Relaxed structures: In0.625Ga0.375As/In0.75Al0.25P on InP(001)

Each layer is strained to the substrate's lattice, and an alloy is one quasirandom cell.

A superlattice of the two layers (Al5As24Ga7In36P24), relaxed in r2SCAN:
96
Lattice="8.3226 0 0 0 8.3226 0 0 0 34.853" pbc="T T T"
Ga 4.149 4.165 0.748
In 0.018 8.316 0.745
In 0.02 4.166 0.798
In 4.145 8.317 0.793
As 2.205 4.163 2.24
As 6.125 4.166 2.186
As 6.256 8.318 2.299
As 2.068 8.32 2.354
In 6.204 2.119 3.794
In 6.204 6.203 3.802
In 2.125 2.119 3.862
In 2.125 6.204 3.866
As 8.296 2.189 5.339
As 8.297 6.133 5.343
As 4.197 2.077 5.456
As 4.196 6.245 5.46
Ga 4.207 0.001 6.805
In 8.276 0.001 6.783
Ga 4.198 4.16 6.79
Ga 8.276 4.16 6.775
As 2.073 4.161 8.04
As 2.184 0 8.146
As 6.238 4.161 8.217
As 6.136 0 8.323
In 2.114 2.117 9.639
Ga 6.204 2.114 9.639
In 2.114 6.206 9.639
Ga 6.204 6.208 9.639
As 8.221 2.068 11.022
As 8.221 6.255 11.024
As 4.261 2.189 11.136
As 4.261 6.133 11.137
In 4.204 0.001 12.582
In 8.273 0.001 12.613
Ga 4.218 4.16 12.592
In 8.288 4.16 12.563
As 2.181 4.16 13.969
As 2.093 0.002 14.104
As 6.16 4.159 14.072
As 6.221 0.002 14.209
In 2.121 2.126 15.617
In 2.121 6.196 15.611
In 6.206 2.126 15.699
In 6.206 6.196 15.689
As 0.026 2.104 17.167
As 0.024 6.219 17.156
As 4.136 2.196 17.275
As 4.138 6.127 17.263
In 0.016 4.167 18.744
Al 4.148 4.167 18.726
In 0.017 8.318 18.7
In 4.146 8.317 18.679
P 2.203 4.176 20.099
P 6.124 4.167 20.057
P 6.227 8.318 20.119
P 2.099 8.308 20.163
In 6.178 2.094 21.544
In 2.146 2.094 21.569
In 2.148 6.228 21.623
In 6.182 6.23 21.561
P 8.316 2.09 22.903
P 8.301 6.235 22.955
P 4.17 2.079 23.12
P 4.195 6.244 23.168
Al 4.182 0.021 24.384
In 8.294 0.024 24.372
Al 4.183 4.14 24.376
In 8.294 4.141 24.369
P 2.182 4.159 25.646
P 2.191 0.002 25.671
P 6.135 4.057 25.745
P 6.122 0.105 25.769
In 2.137 2.094 27.114
Al 6.187 2.095 27.112
In 2.142 6.229 27.111
In 6.186 6.23 27.109
P 8.219 2.07 28.378
P 4.27 2.179 28.542
P 0.001 6.255 28.473
P 4.166 6.146 28.639
In 4.184 0.025 29.933
In 8.297 0.026 29.914
Al 4.185 4.14 29.915
In 8.3 4.138 29.867
P 2.175 4.134 31.203
P 2.084 0.019 31.345
P 6.148 4.156 31.261
P 6.237 0.003 31.405
In 2.116 6.194 32.716
In 2.115 2.124 32.763
In 6.21 2.126 32.793
In 6.211 6.195 32.783
P 0.012 2.104 34.181
P 0.022 6.216 34.159
P 4.15 2.177 34.289
P 4.142 6.144 34.268
